Relaxed point defects in Zn2SnSiP4 (I-4)

Each is one defect in a periodic cell, named by the atoms that it adds and removes. Nearby atoms may have rearranged, and its site needn't be the most stable one. Unless it was free, the lattice is the bulk crystal's, which may come from another functional.

Li in place of one Zn atom (LiP24Si6Sn6Zn11, charge +1), loosely relaxed in r2SCAN:
48
Lattice="2.756 -8.2679 -5.4499 2.756 8.2679 -5.4499 8.2679 -2.756 5.4499" pbc="T T T"
Zn 5.187 -2.977 -7.984
P 9.469 -1.396 -6.985
P 6.95 -4.135 -6.931
P 3.981 -1.316 -6.918
P 7.007 1.428 -6.925
P 3.981 4.142 -6.899
Zn 8.244 -2.753 -5.494
Sn 5.531 0.011 -5.464
Sn 10.936 -0.023 -5.458
Zn 2.836 -2.717 -5.386
Sn 5.627 -5.592 -5.342
Li 13.282 -2.858 -5.346
P 4.37 7.54 -4.502
P 4.203 -4.038 -3.988
P 9.672 -3.979 -4.03
P 6.931 -1.494 -4.03
P 4.063 1.448 -3.985
P 9.583 1.508 -4.035
P 6.795 4.028 -4.041
P 7.138 -6.906 -3.875
P 12.325 -1.371 -3.916
Si 5.608 -8.114 -2.784
Si 5.443 2.749 -2.767
Si 10.989 2.725 -2.767
Zn 8.166 5.455 -2.754
Zn 2.755 -5.45 -2.715
Si 5.625 -2.804 -2.743
Si 10.985 -2.666 -2.734
Zn 8.236 0.024 -2.746
Zn 8.434 -5.416 -2.645
Zn 2.836 -0.092 -2.614
P 9.707 4.093 -1.576
P 4.396 -1.453 -1.473
P 6.709 1.372 -1.486
P 6.845 -4.17 -1.42
P 9.706 -1.345 -1.446
P 9.828 -6.911 -1.343
P 1.546 0.772 -0.807
Sn 2.763 -2.712 -0.096
Sn 8.223 2.785 -0.098
Zn 5.484 -5.472 -0.008
Sn 8.312 -2.767 0.03
Zn 5.487 0.021 -0.009
Zn 11.03 -0.033 -0.024
P 9.557 1.185 1.397
P 9.678 -4.261 1.499
P 6.823 -1.341 1.464
Si 8.019 0.114 2.572

Li in place of one Zn atom (LiP64Si16Sn16Zn31, charge -1), relaxed in r2SCAN:
128
Lattice="0 -11.0239 -10.8998 -11.0239 0 -10.8998 11.0239 0 -10.8998" pbc="T T T"
P 1.526 -9.662 -28.712
Sn 0.024 -11.017 -27.281
P -1.384 -9.532 -25.818
P 4.123 -9.52 -25.799
P 1.382 -7.007 -25.817
Zn -8.274 -11.019 -24.499
Zn -2.749 -11.022 -24.532
Zn 8.268 -11.021 -24.502
Si -0.001 -8.271 -24.548
Si 5.514 -8.277 -24.523
Zn 2.748 -5.517 -24.532
P -4.252 -9.655 -23.26
P 1.256 -9.651 -23.263
P -1.256 -6.893 -23.26
P 4.252 -6.886 -23.26
P 1.26 -4.139 -23.256
P 6.768 -9.645 -23.242
Zn -5.517 -11.017 -21.801
Sn -2.757 -8.27 -21.802
Sn 2.755 -8.27 -21.804
Sn 8.278 -8.295 -21.757
Sn -8.282 -8.242 -21.758
Zn -0.001 -5.515 -21.808
Zn 5.515 -5.522 -21.8
Sn 2.747 -2.755 -21.788
Zn -0.015 0 -21.78
P -1.37 -4.257 -20.351
P 4.144 -4.261 -20.351
P -6.883 -9.774 -20.341
P -1.368 -9.768 -20.346
P 4.142 -9.766 -20.348
P 9.63 -9.808 -20.33
P -4.146 -6.773 -20.347
P 1.366 -6.772 -20.347
P 6.879 -6.766 -20.338
P 1.372 -1.258 -20.333
Zn -5.52 -8.273 -19.066
Zn 0 -8.271 -19.066
Zn 5.517 -8.268 -19.065
Si -2.758 -5.513 -19.076
Si 2.757 -5.515 -19.073
Zn -5.512 -2.76 -19.056
Zn -0.006 -2.754 -19.066
Si 8.253 -5.502 -19.042
Si 2.768 -0.012 -19.042
P 7.01 -9.654 -17.808
P -4.015 -9.644 -17.797
P 1.5 -9.644 -17.798
P -7.012 -6.887 -17.809
P -1.499 -6.898 -17.8
P 4.012 -6.898 -17.796
P 9.498 -6.877 -17.815
P -4.01 -4.134 -17.793
P 1.493 -4.135 -17.8
P 6.985 -4.104 -17.803
P -1.507 -1.386 -17.804
P 4.037 -1.411 -17.805
Zn -8.273 -8.283 -16.37
Zn 8.273 -8.256 -16.372
Sn 10.998 -5.524 -16.381
Sn 5.511 -11.018 -16.349
Zn -2.757 -8.271 -16.345
Zn 2.755 -8.269 -16.342
Sn -5.515 -5.521 -16.349
Sn -0.002 -5.515 -16.338
Sn 5.515 -5.508 -16.344
Zn -2.75 -2.757 -16.347
Zn 2.759 -2.76 -16.349
Zn 8.262 -2.757 -16.346
Sn 5.506 -0.008 -16.344
P -1.387 -9.525 -14.887
P 4.121 -9.529 -14.887
P -4.124 -7.011 -14.889
P 1.383 -7.015 -14.885
P 6.899 -7.021 -14.902
P -6.899 -4.014 -14.898
P -1.392 -4.02 -14.884
P 4.118 -4.021 -14.888
P 9.642 -4.014 -14.903
P -4.128 -1.5 -14.898
P 1.38 -1.503 -14.904
P 6.902 -1.494 -14.887
Si -0.003 -8.27 -13.601
Si 5.509 -8.263 -13.623
Zn -2.753 -5.523 -13.6
Zn 2.754 -5.518 -13.602
Zn 8.273 -5.517 -13.635
Si -5.513 -2.758 -13.624
Si 0.005 -2.757 -13.626
Si 5.511 -2.759 -13.627
Si 11.018 -2.76 -13.627
Zn 2.751 -0.003 -13.635
P 6.776 -4.145 -12.364
P -1.261 -1.377 -12.356
P 4.248 -1.374 -12.361
P 1.26 -9.647 -12.326
P -1.263 -6.894 -12.325
P 4.254 -6.896 -12.344
P -4.255 -4.139 -12.348
P 1.251 -4.138 -12.347
P -6.771 -1.379 -12.347
P 9.772 -1.378 -12.349
Zn 0.012 -5.515 -10.88
Zn 5.514 -5.51 -10.907
Sn -2.751 -2.76 -10.889
Sn 2.761 -2.76 -10.897
Sn 8.26 -2.755 -10.9
Zn 0 -0.001 -10.908
Zn 5.509 -0.006 -10.905
P -4.147 -1.255 -9.451
P 1.39 -6.731 -9.431
P -1.377 -4.257 -9.435
P 4.173 -4.231 -9.445
P 1.366 -1.258 -9.448
P 6.848 -1.287 -9.445
Li -0.003 -8.269 -8.18
Si 2.77 -5.495 -8.203
Zn -5.513 -2.758 -8.179
Zn 0.002 -2.763 -8.165
Si -2.759 -0.002 -8.173
Si 2.757 -0.004 -8.176
Si 8.25 -0.022 -8.203
P 1.505 -4.131 -6.904
P -1.497 -1.383 -6.899
P 4.011 -1.384 -6.894
Zn 2.748 -2.759 -5.449
Sn -0.001 -0.001 -5.44
P 1.39 -1.496 -3.987

One interstitial H atom (HP16Si4Sn4Zn8), relaxed in r2SCAN with the lattice free:
33
Lattice="5.531 5.4765 -0.0016 5.5925 -5.5374 0.0081 0.0857 -16.5112 -10.9463" pbc="T T T"
P 7.069 -17.781 -9.54
P 4.287 -15.312 -9.504
P 9.808 -15.33 -9.522
P 6.983 -12.326 -9.498
Zn 5.269 -7.938 -8.56
Si 8.45 -11.134 -8.263
Zn 5.627 -13.814 -8.211
Si 2.832 -11.017 -8.201
H 6.351 -9.272 -7.61
P 4.104 -12.432 -6.961
P 1.547 -9.643 -6.95
P 4.055 -6.906 -6.895
P 7.301 -9.894 -6.742
Zn 2.8 -8.319 -5.467
Sn 5.551 -11.141 -5.359
Zn 8.43 -8.263 -5.423
Sn 5.608 -5.54 -5.446
P 4.171 -9.545 -3.998
P 1.451 -7.062 -3.987
P 7.001 -7.056 -4.007
P 4.18 -4.051 -4.009
Si 5.591 -8.304 -2.745
Zn 8.362 -5.574 -2.712
Zn 2.817 -5.549 -2.737
Si 5.575 -2.818 -2.717
P 6.846 -4.205 -1.453
P 4.29 -1.422 -1.472
P 9.857 -1.446 -1.467
P 6.809 1.312 -1.518
Zn 5.558 -0.037 -0.051
Sn 2.778 2.696 -0.004
Sn 8.289 2.684 -0.025
Zn 5.53 5.449 -0.014

One Si vacancy (P32Si7Sn8Zn16), relaxed in r2SCAN:
63
Lattice="-11.0239 0 0 0 -11.0239 0 16.5359 16.5359 10.8998" pbc="T T T"
Zn -5.492 0.04 0.026
P -4.155 -6.783 1.413
P 1.358 -6.793 1.433
P -6.888 -4.277 1.445
P -1.352 -4.289 1.421
P -4.15 -1.283 1.422
P 1.367 -1.286 1.429
P -1.376 1.234 1.428
P -6.917 1.247 1.465
Si -2.754 -5.544 2.689
Si 2.747 -5.541 2.72
Zn -5.517 -2.773 2.703
Zn 0.007 -2.785 2.709
Si -2.733 -0.083 2.692
Zn 0.04 2.685 2.713
Zn -5.541 2.752 2.7
Si 2.692 -0.004 2.755
P -4.051 1.298 3.933
P -4.018 -4.162 3.961
P 1.485 -4.163 3.996
P -1.451 -1.407 3.954
P 3.985 -1.421 3.968
P -1.467 4.085 3.963
P 3.985 4.085 4.013
P 1.387 1.295 4.07
Zn -2.925 2.803 5.243
Zn -2.719 -2.784 5.357
Zn 2.68 -2.721 5.448
Sn 5.459 -0.029 5.424
Zn 2.673 2.701 5.435
Sn 5.511 5.488 5.431
Sn -0.001 5.474 5.466
Sn -0.438 0.25 5.638
P 6.853 9.438 6.811
P 1.253 9.617 6.796
P 4.103 1.48 6.884
P 6.944 3.973 6.896
P 4.087 6.986 6.869
P 9.63 7.002 6.877
P 1.367 3.982 6.971
Si 5.508 2.725 8.136
Si 5.477 8.226 8.145
Si 11.046 8.282 8.111
Zn 2.67 11.003 8.11
P 10.944 2.74 8.153
Zn 2.746 5.502 8.178
Zn 8.311 5.493 8.17
Zn 8.066 10.77 8.277
P 4.275 4.125 9.423
P 6.774 6.862 9.419
P 12.275 6.895 9.427
P 4.232 9.658 9.393
P 9.78 9.657 9.413
P 6.817 12.398 9.401
P 12.259 12.468 9.41
P 9.845 4.176 9.472
Zn 5.521 5.497 10.885
Sn 8.266 8.257 10.883
Sn 13.79 8.258 10.874
Zn 5.525 10.997 10.852
Zn 11.026 11.056 10.861
Sn 8.311 13.79 10.881
Sn 13.797 13.769 10.887

One Zn vacancy (P32Si8Sn8Zn15, net moment 1.3 μB), relaxed in r2SCAN:
63
Lattice="-11.0239 0 0 0 -11.0239 0 16.5359 16.5359 10.8998" pbc="T T T"
Zn 0.017 -5.55 0.05
Zn -0.017 0.038 0.05
Sn -2.718 -8.302 0.063
Sn -8.306 -8.234 0.063
P -4.149 -6.768 1.446
P -6.866 -4.248 1.443
P -4.158 -1.264 1.443
P -6.875 1.256 1.446
P -1.372 -4.251 1.454
P 1.372 -1.261 1.454
P 1.321 -6.807 1.574
P -1.321 1.295 1.574
Si -2.76 -5.516 2.735
Si 2.752 -5.508 2.711
Zn -5.512 -2.756 2.723
Zn 0 -2.756 2.726
Si -2.752 -0.004 2.711
Si 2.76 0.004 2.735
Zn -5.512 2.756 2.72
P 1.461 1.435 3.872
P -1.461 4.077 3.872
P -4.02 -4.11 4.002
P 1.5 -4.119 4
P -1.5 -1.393 4
P 4.02 -1.402 4.002
P -4.017 1.384 3.992
P 4.017 4.128 3.992
Sn 0.034 0.038 5.383
Sn 5.511 0.001 5.449
Zn 2.718 2.739 5.396
Zn -2.718 2.773 5.396
Sn -0.034 5.474 5.383
Sn 5.513 5.511 5.449
Zn 2.75 8.267 5.459
Zn 8.274 8.269 5.459
P 4.104 1.499 6.892
P 9.642 1.495 6.874
P 1.382 4.017 6.874
P 6.92 4.013 6.892
P 4.125 7.008 6.908
P 9.642 6.993 6.894
P 1.382 9.543 6.894
P 6.899 9.528 6.908
Si 5.512 2.756 8.173
Si 11.024 2.756 8.156
Zn 2.745 5.51 8.167
Zn 8.266 5.523 8.179
Si 5.512 8.268 8.19
Si 11.024 8.268 8.173
Zn 2.758 11.013 8.179
Zn 8.279 11.026 8.167
P 9.764 4.143 9.438
P 12.284 12.393 9.438
P 4.255 4.164 9.454
P 6.773 6.886 9.472
P 12.299 6.886 9.451
P 4.251 9.65 9.472
P 9.749 9.65 9.451
P 6.769 12.372 9.454
Zn 11.023 5.518 10.886
Zn 11.025 11.017 10.886
Sn 8.267 13.779 10.897
Sn 13.781 13.781 10.897
